Relaxed point defects in SrSiO3 (P21/c)

Each is one defect in a periodic cell, named by the atoms that it adds and removes. Nearby atoms may have rearranged, and its site needn't be the most stable one. Unless it was free, the lattice is the bulk crystal's, which may come from another functional.

Fe in place of one Si atom (FeO48Si15Sr16, charge +1, atomic moments summing to 2.8 μB), loosely relaxed in r2SCAN:
80
Lattice="7.4762 -6.0792 0.011 7.4762 6.0792 0.011 1.3358 0 12.0194" pbc="T T T"
O 9.413 -3.444 0.444
O 10.131 -0.855 0.504
O 9.589 2.674 0.533
O 2.704 -0.794 0.559
Si 5.75 -2.521 1.113
Si 5.771 3.603 1.13
O 6.473 -1.087 1.206
O 6.499 5.024 1.182
Fe 10.147 -2.206 1.449
Si 10.136 3.944 1.435
Sr 8.322 -5.52 1.512
Sr 8.276 0.664 1.508
O 6.515 -3.745 1.808
O 6.486 2.333 1.783
O 4.243 -2.499 1.88
Sr 4.589 0.502 1.942
Sr 12.13 0.586 2.018
O 11.825 -2.373 2.075
O 9.32 4.114 2.796
O 9.337 -1.868 2.85
O 10.053 0.996 3.208
O 2.587 1.149 3.197
O 7.678 -5.481 4.146
Sr 7.255 -2.502 4.145
O 7.662 0.526 4.14
Sr 7.336 3.593 4.109
O 5.398 -0.702 4.242
O 12.921 -0.691 4.263
Sr 3.565 -2.411 4.528
Sr 11.136 -2.41 4.61
Si 9.245 0.896 4.582
Si 1.785 0.972 4.57
O 5.461 1.974 4.812
O 12.909 1.973 4.812
Si 6.161 0.535 4.915
Si 13.659 0.557 4.934
O 9.209 -3.753 5.427
O 9.21 2.248 5.427
O 9.77 -0.369 5.507
O 2.318 -0.296 5.484
O 6.519 0.358 6.525
O 14.016 0.387 6.543
O 7.067 -2.265 6.586
O 7.106 3.833 6.558
Si 2.667 -0.503 7.1
Si 10.113 -0.528 7.123
O 3.37 -1.945 7.196
O 10.859 -1.945 7.256
Si 7.034 -0.916 7.44
Si 14.539 -0.905 7.433
Sr 5.264 2.432 7.549
Sr 12.704 2.443 7.561
O 3.421 0.734 7.777
O 10.863 0.72 7.797
Sr 8.937 -3.608 7.916
O 8.613 -0.548 7.884
Sr 8.967 2.512 7.925
O 8.638 5.546 7.875
O 6.213 -1.07 8.797
O 13.708 -1.089 8.781
O 6.966 -4.177 9.277
O 6.997 2.002 9.3
Sr 11.676 -0.59 9.946
Sr 4.211 -0.592 10.092
O 9.758 -2.352 10.16
O 4.564 2.503 10.152
O 12.057 2.502 10.171
O 9.771 3.694 10.262
Sr 7.948 -0.603 10.515
Sr 7.943 5.458 10.507
Si 6.143 -3.995 10.631
Si 6.138 2.13 10.637
O 9.816 -5.05 10.73
Si 10.493 -3.603 10.822
O 9.883 1.016 10.877
Si 10.558 2.477 10.941
O 6.718 -2.73 11.529
O 13.515 0.74 11.51
O 6.097 0.783 11.488
O 6.601 3.41 11.585

Mn in place of one Si atom (MnO48Si15Sr16, charge +3, atomic moments summing to 1.8 μB), loosely relaxed in r2SCAN:
80
Lattice="7.4762 -6.0792 0.011 7.4762 6.0792 0.011 1.3358 0 12.0194" pbc="T T T"
O 9.545 -3.429 0.515
O 10.167 -0.779 0.516
O 9.59 2.668 0.527
O 2.756 -0.807 0.585
Si 5.775 -2.517 1.094
Si 5.79 3.614 1.089
O 6.457 -1.066 1.169
O 6.477 5.041 1.2
Mn 10.142 -2.119 1.417
Si 10.17 3.915 1.437
Sr 0.882 0.535 1.527
Sr 8.227 0.695 1.5
O 6.587 -3.718 1.781
O 6.443 2.358 1.81
O 4.272 -2.568 1.874
O 11.75 -2.392 1.951
Sr 4.573 0.498 1.953
Sr 12.169 0.665 2.06
O 9.233 -1.822 2.724
O 9.346 4.082 2.797
O 10.032 0.915 3.2
O 2.582 1.203 3.223
Sr 7.228 -2.517 4.148
O 7.644 0.57 4.13
Sr 7.337 3.58 4.113
O 7.685 -5.534 4.159
O 5.401 -0.695 4.226
O 12.911 -0.736 4.247
Sr 3.576 -2.375 4.556
Sr 11.102 -2.434 4.592
Si 9.229 0.873 4.589
Si 1.772 0.984 4.59
O 12.897 1.93 4.754
O 5.438 1.982 4.834
Si 6.148 0.546 4.908
Si 13.649 0.517 4.916
O 9.155 -3.734 5.44
O 9.248 2.238 5.413
O 9.735 -0.404 5.503
O 2.355 -0.258 5.506
O 6.528 0.347 6.516
O 13.989 0.367 6.534
O 7.011 -2.297 6.617
O 7.127 3.815 6.594
Si 10.107 -0.556 7.112
Si 2.688 -0.487 7.119
O 3.375 -1.936 7.21
O 10.87 -1.964 7.251
Si 7.041 -0.92 7.423
Si 14.574 -0.892 7.414
Sr 5.234 2.402 7.495
Sr 12.652 2.401 7.525
O 3.427 0.736 7.839
O 10.847 0.694 7.789
Sr 8.949 -3.595 7.911
O 8.615 -0.605 7.885
Sr 8.997 2.509 7.915
O 8.647 5.58 7.875
O 13.745 -1.067 8.787
O 6.228 -1.045 8.803
O 6.935 -4.221 9.282
O 6.964 2 9.267
Sr 11.638 -0.579 9.924
Sr 4.198 -0.609 10.115
O 9.76 -2.34 10.24
O 12.039 2.492 10.159
O 4.573 2.557 10.169
O 9.757 3.7 10.269
Sr 7.986 5.488 10.535
Sr 7.968 -0.613 10.55
Si 6.132 2.152 10.634
Si 13.58 2.075 10.662
O 9.858 -5.03 10.846
Si 10.526 -3.585 10.859
O 9.86 1.019 10.872
Si 10.542 2.477 10.94
O 6.719 -2.743 11.513
O 13.502 0.721 11.513
O 6.102 0.799 11.467
O 6.668 3.425 11.54

Mn in place of one Si atom (MnO48Si15Sr16, charge -1, atomic moments summing to 3.8 μB), loosely relaxed in r2SCAN:
80
Lattice="7.4762 -6.0792 0.011 7.4762 6.0792 0.011 1.3358 0 12.0194" pbc="T T T"
O 9.548 -3.423 0.497
O 2.7 -0.811 0.544
O 9.636 2.64 0.524
O 10.149 -0.806 0.574
Si 5.738 -2.514 1.136
Si 5.701 3.549 1.089
O 6.458 -1.082 1.208
O 6.425 4.977 1.186
Si 10.087 -2.161 1.415
Si 10.137 3.93 1.426
Sr 8.318 0.594 1.546
Sr 8.323 -5.524 1.557
O 6.471 2.31 1.748
O 6.488 -3.755 1.815
O 11.663 -2.571 1.839
O 4.239 -2.476 1.903
Sr 4.592 0.539 1.895
Sr 12.035 0.557 1.987
O 9.253 -2.01 2.767
O 9.288 4.073 2.757
O 2.67 1.015 3.232
O 10.023 1.106 3.251
O 12.684 -0.757 3.991
Sr 7.266 3.685 4.039
O 7.802 -5.861 4.064
Sr 7.248 -2.558 4.135
O 5.407 -0.677 4.235
O 7.646 0.59 4.157
Sr 10.981 -2.466 4.482
Sr 3.529 -2.388 4.512
Si 1.778 0.813 4.551
Si 9.219 0.964 4.618
O 5.429 2.003 4.827
Si 6.147 0.569 4.914
Mn 13.552 0.463 5.002
O 12.695 2.065 4.965
O 9.105 -3.876 5.353
O 9.745 -0.317 5.521
O 9.158 2.3 5.491
O 2.403 -0.341 5.566
O 6.497 0.391 6.532
O 7.015 4.029 6.509
O 7.118 -2.208 6.585
O 14.323 0.647 6.764
Si 10.113 -0.521 7.126
O 10.786 -1.98 7.197
Si 2.736 -0.537 7.168
O 3.463 -1.96 7.28
Si 7.045 -0.869 7.447
Si 14.597 -0.781 7.497
Sr 12.748 2.421 7.532
Sr 5.255 2.525 7.488
Sr 8.904 -3.661 7.824
O 3.448 0.738 7.821
O 10.905 0.685 7.819
O 8.617 -0.481 7.901
Sr 9.008 2.542 7.95
O 8.737 5.411 7.986
O 6.236 -1.034 8.808
O 13.74 -1.018 8.834
O 6.987 2.02 9.205
O 7.037 -4.065 9.301
Sr 4.235 -0.573 10.092
Sr 11.725 -0.565 10.122
O 4.584 2.498 10.135
O 9.798 -2.348 10.236
O 12.076 2.467 10.167
O 9.813 3.717 10.289
Sr 7.99 -0.644 10.521
Si 6.178 -3.964 10.63
Si 6.166 2.124 10.567
Sr 7.99 5.459 10.563
O 9.854 -5.04 10.803
O 9.852 1.046 10.836
Si 10.545 -3.596 10.898
Si 10.578 2.474 10.939
O 6.132 0.771 11.414
O 13.603 0.766 11.489
O 6.69 3.386 11.491
O 6.684 -2.691 11.555

Mn in place of one Si atom (MnO48Si15Sr16, charge -3, atomic moments summing to 3.8 μB), loosely relaxed in r2SCAN:
80
Lattice="7.4762 -6.0792 0.011 7.4762 6.0792 0.011 1.3358 0 12.0194" pbc="T T T"
O 9.513 -3.449 0.506
O 10.155 -0.839 0.535
O 2.657 -0.795 0.566
O 9.628 2.643 0.55
Si 5.69 -2.488 1.142
Si 5.698 3.521 1.096
O 6.421 -1.064 1.219
O 6.416 4.953 1.166
Si 10.078 -2.178 1.396
Sr 8.304 0.553 1.535
Si 10.098 3.947 1.45
Sr 8.276 -5.52 1.616
O 6.476 2.277 1.728
O 6.445 -3.747 1.764
O 11.641 -2.653 1.798
O 4.201 -2.434 1.929
Sr 4.575 0.542 1.959
Sr 12.077 0.531 2.022
O 9.235 -2.032 2.74
O 9.232 4.116 2.768
O 10.015 1.117 3.184
O 2.638 1.006 3.33
O 12.646 -0.954 3.872
O 7.649 -5.617 4.05
Sr 7.175 -2.683 4.207
O 5.391 -0.678 4.241
O 7.704 0.439 4.158
Sr 7.242 3.802 4.161
Sr 11.014 -2.618 4.401
Sr 3.504 -2.339 4.572
Si 1.646 0.848 4.609
Si 9.261 0.915 4.581
O 5.53 1.98 4.749
Si 6.205 0.53 4.902
O 12.689 2.218 4.984
Mn 13.129 0.314 5.174
O 9.129 -3.848 5.441
O 9.126 2.271 5.419
O 9.892 -0.294 5.488
O 2.18 -0.373 5.604
O 6.512 0.426 6.528
O 7.185 -2.115 6.605
Si 11.193 -0.349 6.583
O 7.089 3.919 6.639
O 14.227 0.559 6.83
O 11.12 -1.917 7.064
Si 2.608 -0.536 7.203
O 3.352 -1.958 7.272
Sr 5.339 -3.512 7.497
Si 7.074 -0.796 7.523
Sr 5.292 2.438 7.488
Si 14.562 -0.832 7.566
Sr 9.023 -3.299 7.835
O 11.083 0.73 7.798
O 3.373 0.752 7.787
Sr 9.019 2.203 7.897
O 8.493 -0.387 8.15
O 8.677 5.431 8.098
O 6.045 -1.06 8.743
O 13.701 -1.097 8.906
O 7.068 -3.956 9.315
O 6.965 1.96 9.255
Sr 11.61 -0.557 9.985
Sr 4.147 -0.573 10.083
O 4.548 2.46 10.147
O 12.056 2.462 10.178
O 9.781 -2.361 10.257
O 9.799 3.729 10.352
Sr 7.912 -0.627 10.485
Si 6.173 -3.935 10.623
Si 6.13 2.104 10.597
Sr 7.958 5.441 10.575
O 9.81 -5.052 10.835
Si 10.514 -3.62 10.914
O 9.83 1.056 10.858
Si 10.568 2.478 10.963
O 6.071 0.765 11.465
O 13.616 0.798 11.486
O 6.679 3.363 11.499
O 6.608 -2.644 11.568

Mn in place of one Si atom (MnO48Si15Sr16, charge -2, atomic moments summing to 4.6 μB), loosely relaxed in r2SCAN:
80
Lattice="7.4762 -6.0792 0.011 7.4762 6.0792 0.011 1.3358 0 12.0194" pbc="T T T"
O 9.513 -3.435 0.48
O 2.664 -0.798 0.519
O 9.628 2.647 0.531
O 10.167 -0.828 0.556
Si 5.717 -2.498 1.12
Si 5.717 3.52 1.079
O 6.462 -1.076 1.177
O 6.432 4.955 1.152
Si 10.091 -2.185 1.394
Si 10.117 3.954 1.418
Sr 8.319 -5.507 1.577
Sr 8.343 0.571 1.572
O 6.491 2.284 1.738
O 6.458 -3.755 1.767
O 11.658 -2.651 1.775
O 4.224 -2.417 1.894
Sr 4.599 0.541 1.903
Sr 12.08 0.497 2.023
O 9.257 -2.023 2.742
O 9.261 4.112 2.744
O 2.716 1.028 3.281
O 10.064 1.103 3.253
O 12.677 -0.989 3.907
O 7.762 -5.654 3.984
Sr 7.254 3.777 4.109
Sr 7.24 -2.621 4.184
O 5.437 -0.636 4.198
O 7.691 0.608 4.165
Sr 10.985 -2.523 4.456
Sr 3.533 -2.319 4.507
Si 1.742 0.853 4.556
Si 9.265 0.971 4.625
O 5.471 2.018 4.844
Si 6.187 0.585 4.905
O 5.269 -3.769 4.96
Mn 13.345 0.464 4.974
O 9.144 -3.863 5.413
O 9.782 -0.316 5.529
O 9.219 2.301 5.501
O 2.282 -0.358 5.572
O 6.513 0.385 6.524
O 7.201 -2.196 6.626
O 7.084 3.922 6.605
O 14.254 0.549 6.808
Si 10.136 -0.508 7.137
Si 2.694 -0.536 7.161
O 10.785 -1.972 7.251
O 3.454 -1.941 7.273
Si 7.081 -0.848 7.459
Si 14.584 -0.837 7.537
Sr 12.774 2.435 7.462
Sr 5.254 2.508 7.487
Sr 8.903 -3.676 7.846
O 3.432 0.74 7.788
O 10.939 0.695 7.826
O 8.638 -0.41 7.916
Sr 9.002 2.541 7.945
O 8.732 5.402 8.034
O 6.248 -1.018 8.807
O 13.744 -1.11 8.886
O 6.982 1.96 9.205
O 7.02 -4.065 9.306
Sr 4.226 -0.585 10.066
Sr 11.723 -0.563 10.101
O 4.584 2.51 10.135
O 9.788 -2.341 10.23
O 12.058 2.458 10.166
O 9.806 3.71 10.295
Sr 7.982 -0.626 10.529
Si 6.161 -3.96 10.631
Si 6.161 2.108 10.562
Sr 7.985 5.458 10.579
O 9.851 -5.034 10.749
Si 10.537 -3.594 10.88
O 9.847 1.04 10.857
Si 10.57 2.469 10.948
O 6.1 0.761 11.418
O 6.644 -2.667 11.54
O 13.596 0.775 11.499
O 6.728 3.355 11.473

Mn in place of one Si atom (MnO48Si15Sr16, atomic moments summing to 2.8 μB), loosely relaxed in r2SCAN:
80
Lattice="7.4762 -6.0792 0.011 7.4762 6.0792 0.011 1.3358 0 12.0194" pbc="T T T"
O 9.576 -3.407 0.508
O 9.618 2.663 0.525
O 2.702 -0.796 0.555
O 10.161 -0.791 0.571
Si 5.74 -2.512 1.142
Si 5.721 3.562 1.107
O 6.463 -1.083 1.241
O 6.431 4.998 1.201
Si 10.109 -2.141 1.422
Si 10.135 3.944 1.432
Sr 8.318 -5.498 1.512
Sr 8.317 0.608 1.525
O 6.476 -3.758 1.833
O 6.484 2.326 1.778
O 4.234 -2.486 1.899
O 11.686 -2.524 1.873
Sr 4.588 0.544 1.913
Sr 12.022 0.541 1.881
O 9.284 -1.988 2.778
O 9.304 4.093 2.78
O 2.617 1.043 3.239
O 10.068 1.074 3.246
O 7.72 -5.79 4.045
Sr 7.297 -2.449 4.099
O 12.788 -0.769 4.105
O 7.663 0.555 4.149
Sr 7.317 3.625 4.073
O 5.397 -0.68 4.248
Sr 10.971 -2.531 4.506
Sr 3.533 -2.372 4.521
Si 1.734 0.838 4.558
Si 9.244 0.928 4.602
O 5.446 1.994 4.813
Mn 13.555 0.508 4.935
Si 6.159 0.559 4.916
O 12.821 2.06 4.959
O 9.065 -3.875 5.391
O 2.32 -0.361 5.532
O 9.773 -0.349 5.508
O 9.187 2.271 5.465
O 6.526 0.391 6.53
O 7.056 3.937 6.533
O 7.089 -2.225 6.566
O 14.074 0.525 6.706
Si 2.677 -0.52 7.143
Si 10.131 -0.537 7.12
O 10.821 -1.988 7.192
O 3.394 -1.95 7.251
Si 7.049 -0.889 7.435
Si 14.54 -0.849 7.485
Sr 5.265 2.482 7.524
Sr 12.731 2.472 7.58
O 3.424 0.741 7.784
O 10.897 0.693 7.802
Sr 8.938 -3.613 7.886
O 8.631 -0.537 7.89
Sr 8.989 2.51 7.94
O 8.663 5.511 7.94
O 6.23 -1.05 8.794
O 13.719 -1.082 8.837
O 7.005 1.982 9.238
O 7.021 -4.071 9.278
Sr 11.721 -0.555 10.112
Sr 4.241 -0.547 10.101
O 4.598 2.472 10.149
O 9.818 -2.343 10.236
O 12.083 2.493 10.174
O 9.819 3.738 10.269
Sr 7.99 -0.628 10.515
Sr 7.985 5.457 10.537
Si 6.186 -3.951 10.623
Si 6.181 2.115 10.596
O 9.848 -5.022 10.82
O 9.858 1.065 10.83
Si 10.562 -3.588 10.911
Si 10.576 2.497 10.934
O 6.147 0.767 11.451
O 13.606 0.771 11.47
O 6.7 3.385 11.515
O 6.711 -2.691 11.554

Mn in place of one Si atom (MnO48Si15Sr16, charge +2, atomic moments summing to 1 μB), loosely relaxed in r2SCAN:
80
Lattice="7.4762 -6.0792 0.011 7.4762 6.0792 0.011 1.3358 0 12.0194" pbc="T T T"
O 9.545 -3.425 0.513
O 10.177 -0.773 0.52
O 9.596 2.668 0.536
O 2.753 -0.807 0.598
Si 5.774 -2.509 1.101
Si 5.793 3.616 1.087
O 6.456 -1.06 1.189
O 6.476 5.046 1.207
Mn 10.144 -2.117 1.421
Si 10.17 3.916 1.449
Sr 0.872 0.543 1.51
Sr 8.23 0.687 1.493
O 6.584 -3.716 1.783
O 6.459 2.366 1.81
O 4.273 -2.564 1.889
O 11.755 -2.402 1.952
Sr 4.576 0.512 1.952
Sr 12.166 0.668 2.063
O 9.239 -1.824 2.734
O 9.349 4.078 2.81
O 10.026 0.909 3.198
O 2.572 1.191 3.216
O 7.632 0.559 4.136
Sr 7.326 3.582 4.116
O 7.675 -5.54 4.155
Sr 7.23 -2.509 4.153
O 5.385 -0.692 4.232
O 12.9 -0.735 4.247
Sr 3.578 -2.381 4.575
Sr 11.098 -2.434 4.603
Si 9.22 0.868 4.584
Si 1.763 0.979 4.584
O 12.893 1.93 4.734
O 5.431 1.981 4.832
Si 6.136 0.543 4.921
Si 13.64 0.517 4.918
O 9.152 -3.741 5.433
O 9.238 2.233 5.407
O 9.724 -0.406 5.504
O 2.343 -0.263 5.502
O 6.505 0.345 6.527
O 13.971 0.371 6.533
O 7 -2.29 6.582
O 7.124 3.827 6.564
Si 10.084 -0.555 7.118
Si 2.665 -0.485 7.122
O 10.855 -1.961 7.249
O 3.354 -1.935 7.21
Si 7 -0.94 7.437
Si 14.534 -0.903 7.426
Sr 5.262 2.424 7.544
Sr 12.674 2.424 7.567
O 3.406 0.744 7.831
O 10.823 0.702 7.787
Sr 8.922 -3.587 7.911
O 8.59 -0.616 7.882
Sr 8.96 2.515 7.922
O 8.623 5.579 7.872
O 6.196 -1.092 8.805
O 13.708 -1.091 8.778
O 6.965 -4.206 9.298
O 6.995 1.963 9.277
Sr 11.658 -0.571 9.92
Sr 4.222 -0.594 10.117
O 9.779 -2.333 10.239
O 4.592 2.541 10.173
O 12.05 2.488 10.167
O 9.774 3.712 10.278
Sr 7.941 -0.592 10.51
Sr 7.959 5.499 10.492
Si 6.131 -3.992 10.646
Si 6.168 2.137 10.626
O 9.862 -5.024 10.845
Si 10.542 -3.582 10.855
O 9.867 1.026 10.882
Si 10.552 2.482 10.944
O 6.715 -2.723 11.525
O 13.515 0.739 11.527
O 6.11 0.812 11.506
O 6.683 3.427 11.538

Mn in place of one Si atom (MnO48Si15Sr16, charge +1, atomic moments summing to 1.9 μB), relaxed in r2SCAN:
80
Lattice="7.4762 -6.0792 0.011 7.4762 6.0792 0.011 1.3358 0 12.0194" pbc="T T T"
O 9.547 -3.485 0.484
O 10.157 -0.78 0.55
O 9.601 2.68 0.527
O 2.714 -0.788 0.568
Si 5.752 -2.504 1.109
Si 5.769 3.596 1.105
O 6.464 -1.067 1.201
O 6.463 5.029 1.203
Mn 10.114 -2.156 1.442
Si 10.143 3.946 1.438
Sr 8.32 -5.522 1.521
Sr 8.267 0.674 1.512
O 6.53 -3.728 1.792
O 6.488 2.35 1.793
O 4.248 -2.506 1.885
Sr 4.577 0.526 1.935
O 11.762 -2.462 1.975
Sr 12.121 0.622 2.005
O 9.244 -1.881 2.806
O 9.316 4.108 2.793
O 10.048 0.995 3.214
O 2.575 1.142 3.219
O 7.659 -5.518 4.146
O 7.652 0.541 4.138
Sr 7.329 3.589 4.111
Sr 7.234 -2.512 4.151
O 5.39 -0.703 4.243
O 12.889 -0.717 4.254
Sr 3.557 -2.414 4.531
Sr 11.092 -2.438 4.592
Si 9.238 0.895 4.586
Si 1.759 0.952 4.581
O 5.443 1.971 4.812
O 12.893 1.95 4.799
Si 6.152 0.535 4.914
Si 13.634 0.529 4.928
O 9.175 -3.776 5.441
O 9.209 2.243 5.437
O 9.757 -0.379 5.505
O 2.303 -0.312 5.494
O 6.519 0.355 6.523
O 13.995 0.367 6.537
O 7.055 -2.27 6.588
O 7.107 3.825 6.564
Si 2.661 -0.511 7.109
Si 10.114 -0.543 7.119
O 10.853 -1.965 7.24
O 3.369 -1.95 7.2
Si 7.03 -0.919 7.44
Si 14.532 -0.912 7.436
Sr 5.264 2.428 7.537
Sr 12.705 2.435 7.558
O 3.412 0.729 7.785
O 10.867 0.702 7.793
Sr 8.948 -3.596 7.926
O 8.615 -0.568 7.884
Sr 8.974 2.504 7.925
O 8.63 5.546 7.881
O 6.214 -1.066 8.8
O 13.705 -1.084 8.788
O 6.983 -4.155 9.272
O 7.01 1.975 9.268
Sr 11.692 -0.551 9.979
Sr 4.23 -0.58 10.1
O 4.598 2.501 10.142
O 9.808 -2.326 10.238
O 12.061 2.491 10.163
O 9.788 3.723 10.266
Sr 7.958 -0.6 10.514
Sr 7.953 5.482 10.499
Si 6.156 -3.977 10.625
Si 6.174 2.128 10.615
O 9.841 -5.025 10.775
Si 10.551 -3.594 10.855
O 9.868 1.043 10.862
Si 10.562 2.493 10.936
O 6.71 -2.705 11.526
O 6.124 0.794 11.486
O 13.548 0.76 11.504
O 6.668 3.411 11.542

Cr in place of one Si atom (CrO48Si15Sr16, charge +2), loosely relaxed in r2SCAN:
80
Lattice="7.4762 -6.0792 0.011 7.4762 6.0792 0.011 1.3358 0 12.0194" pbc="T T T"
O 9.524 -3.419 0.497
O 10.098 -0.842 0.536
O 9.608 2.679 0.533
O 2.75 -0.795 0.581
Si 5.787 -2.507 1.099
Si 5.797 3.618 1.084
O 6.495 -1.068 1.194
O 6.451 5.055 1.216
Cr 10.127 -2.158 1.434
Si 10.174 3.933 1.442
Sr 0.863 0.518 1.515
Sr 8.226 0.731 1.499
O 6.589 -3.717 1.782
O 6.448 2.371 1.815
O 4.282 -2.53 1.885
O 11.734 -2.412 1.94
Sr 4.586 0.479 1.966
Sr 12.168 0.703 2.073
O 9.252 -1.898 2.747
O 9.343 4.101 2.796
O 10.031 0.893 3.175
O 2.573 1.202 3.198
O 7.673 -5.521 4.143
O 7.643 0.532 4.131
Sr 7.352 3.582 4.125
Sr 7.213 -2.511 4.168
O 5.385 -0.696 4.242
O 12.909 -0.733 4.24
Sr 3.564 -2.391 4.563
Sr 11.123 -2.431 4.645
Si 9.237 0.863 4.565
Si 1.766 0.985 4.569
O 12.889 1.93 4.746
O 5.448 1.979 4.818
Si 6.149 0.539 4.919
Si 13.644 0.519 4.919
O 9.162 -3.734 5.417
O 9.233 2.221 5.398
O 9.744 -0.405 5.498
O 2.333 -0.261 5.49
O 6.516 0.351 6.526
O 13.983 0.371 6.531
O 7.018 -2.283 6.591
O 7.12 3.826 6.556
Si 10.093 -0.551 7.114
Si 2.664 -0.481 7.11
O 3.361 -1.927 7.197
O 10.855 -1.963 7.25
Si 7.011 -0.929 7.442
Si 14.533 -0.909 7.425
Sr 5.276 2.424 7.553
Sr 12.684 2.427 7.572
O 10.84 0.701 7.786
O 3.405 0.753 7.812
Sr 8.914 -3.596 7.896
O 8.602 -0.6 7.883
Sr 8.97 2.515 7.904
O 8.625 5.57 7.868
O 6.204 -1.077 8.807
O 13.705 -1.101 8.775
O 6.974 -4.208 9.3
O 7.018 1.965 9.286
Sr 11.677 -0.542 9.908
Sr 4.224 -0.606 10.104
O 9.809 -2.324 10.248
O 4.602 2.501 10.174
O 12.057 2.496 10.164
O 9.773 3.714 10.279
Sr 7.95 -0.592 10.508
Sr 7.943 5.505 10.479
Si 6.139 -3.999 10.646
Si 6.185 2.124 10.63
O 9.855 -5.033 10.822
Si 10.547 -3.604 10.826
O 9.88 1.03 10.889
Si 10.56 2.489 10.942
O 6.724 -2.725 11.525
O 13.494 0.743 11.54
O 6.137 0.809 11.523
O 6.66 3.431 11.543

Cr in place of one Si atom (CrO48Si15Sr16, atomic moments summing to 1.8 μB), loosely relaxed in r2SCAN:
80
Lattice="7.4762 -6.0792 0.011 7.4762 6.0792 0.011 1.3358 0 12.0194" pbc="T T T"
O 9.575 -3.406 0.501
O 2.689 -0.788 0.542
O 9.606 2.668 0.511
O 10.154 -0.789 0.554
Si 5.729 -2.515 1.12
Si 5.715 3.565 1.11
O 6.457 -1.088 1.23
O 6.426 5.001 1.223
Si 10.104 -2.135 1.411
Si 10.12 3.951 1.417
Sr 8.322 -5.482 1.517
Sr 8.309 0.606 1.508
O 6.467 -3.764 1.797
O 6.475 2.329 1.785
O 4.221 -2.48 1.877
O 11.68 -2.51 1.869
Sr 4.585 0.539 1.904
Sr 12.011 0.551 1.879
O 9.278 -1.98 2.766
O 9.287 4.108 2.765
O 2.634 1.062 3.243
O 10.049 1.077 3.225
O 7.721 -5.679 4.063
Sr 7.292 -2.443 4.082
O 7.653 0.561 4.138
Sr 7.304 3.615 4.077
O 5.389 -0.671 4.236
O 12.725 -0.744 4.177
Sr 10.979 -2.51 4.5
Sr 3.53 -2.366 4.501
Si 1.76 0.878 4.568
Si 9.236 0.929 4.588
O 5.444 2.001 4.816
O 12.831 2.08 4.819
Cr 13.572 0.535 4.925
Si 6.152 0.564 4.911
O 9.106 -3.845 5.414
O 9.189 2.275 5.447
O 2.313 -0.347 5.528
O 9.761 -0.348 5.495
O 6.519 0.384 6.522
O 7.091 3.889 6.547
O 7.095 -2.229 6.56
O 14.06 0.45 6.676
Si 2.679 -0.524 7.137
Si 10.132 -0.532 7.104
O 3.395 -1.955 7.232
O 10.827 -1.978 7.194
Si 7.052 -0.89 7.427
Si 14.552 -0.89 7.487
Sr 5.263 2.476 7.516
Sr 12.728 2.47 7.544
O 3.429 0.732 7.784
O 10.908 0.698 7.774
Sr 8.959 -3.606 7.898
O 8.633 -0.521 7.879
Sr 8.992 2.497 7.93
O 8.667 5.508 7.938
O 6.237 -1.058 8.787
O 13.728 -1.11 8.838
O 7.007 1.976 9.237
O 7.007 -4.087 9.252
Sr 4.244 -0.552 10.091
Sr 11.72 -0.557 10.097
O 4.601 2.476 10.145
O 9.818 -2.344 10.224
O 12.078 2.502 10.153
O 9.812 3.74 10.255
Sr 7.989 -0.622 10.508
Sr 7.987 5.459 10.54
Si 6.178 -3.951 10.602
Si 6.184 2.117 10.595
O 9.848 -5.019 10.808
O 9.858 1.067 10.808
Si 10.563 -3.586 10.904
Si 10.573 2.5 10.917
O 6.707 -2.689 11.528
O 6.149 0.769 11.45
O 13.597 0.774 11.454
O 6.704 3.387 11.515

Cr in place of one Si atom (CrO48Si15Sr16, charge -2, atomic moments summing to 3.3 μB), loosely relaxed in r2SCAN:
80
Lattice="7.4762 -6.0792 0.011 7.4762 6.0792 0.011 1.3358 0 12.0194" pbc="T T T"
O 9.523 -3.439 0.476
O 2.698 -0.81 0.523
O 9.642 2.639 0.532
O 10.167 -0.828 0.557
Si 5.731 -2.5 1.124
Si 5.71 3.528 1.065
O 6.432 4.96 1.144
O 6.459 -1.07 1.175
Si 10.09 -2.187 1.394
Si 10.139 3.941 1.422
Sr 8.327 -5.522 1.592
Sr 8.343 0.56 1.575
O 6.496 2.296 1.719
O 6.484 -3.754 1.76
O 11.659 -2.645 1.77
O 4.24 -2.448 1.903
Sr 4.603 0.547 1.894
Sr 12.1 0.527 2.062
O 9.253 -2.026 2.741
O 9.282 4.099 2.745
O 2.717 1.028 3.264
O 10.05 1.121 3.269
O 12.676 -0.922 3.921
O 7.769 -5.717 3.996
Sr 7.243 3.759 4.038
Sr 7.217 -2.719 4.189
O 5.434 -0.676 4.215
O 7.671 0.607 4.154
Sr 10.989 -2.508 4.468
Sr 3.568 -2.383 4.52
Si 1.741 0.827 4.542
Si 9.237 0.977 4.634
O 5.457 2.001 4.828
Si 6.17 0.565 4.901
O 12.757 2.146 4.984
Cr 13.27 0.321 5.183
O 9.148 -3.873 5.386
O 9.75 -0.305 5.542
O 9.171 2.315 5.505
O 2.348 -0.355 5.565
O 6.503 0.392 6.525
O 6.978 4.087 6.485
O 7.173 -2.195 6.616
O 14.357 0.693 6.836
Si 10.131 -0.494 7.144
Si 2.72 -0.537 7.155
O 10.768 -1.965 7.26
O 3.471 -1.946 7.285
Sr 5.24 2.551 7.443
Si 7.072 -0.847 7.452
Si 14.589 -0.75 7.513
Sr 12.76 2.44 7.495
Sr 8.893 -3.682 7.816
O 3.444 0.737 7.803
O 8.627 -0.421 7.919
O 10.906 0.713 7.862
Sr 9.022 2.555 7.954
O 8.74 5.373 8.006
O 6.246 -1.026 8.804
O 13.757 -1.056 8.86
O 6.972 2.007 9.171
O 7.037 -4.059 9.329
Sr 4.226 -0.583 10.066
Sr 11.719 -0.567 10.101
O 4.582 2.519 10.122
O 9.784 -2.344 10.237
O 12.063 2.461 10.168
O 9.806 3.708 10.305
Sr 7.991 -0.641 10.525
Si 6.161 2.125 10.539
Si 6.163 -3.961 10.643
Sr 7.991 5.465 10.577
O 9.86 -5.042 10.752
Si 10.538 -3.598 10.877
O 9.845 1.041 10.857
Si 10.574 2.467 10.953
O 6.116 0.774 11.388
O 6.646 -2.668 11.549
O 13.59 0.774 11.51
O 6.718 3.37 11.459
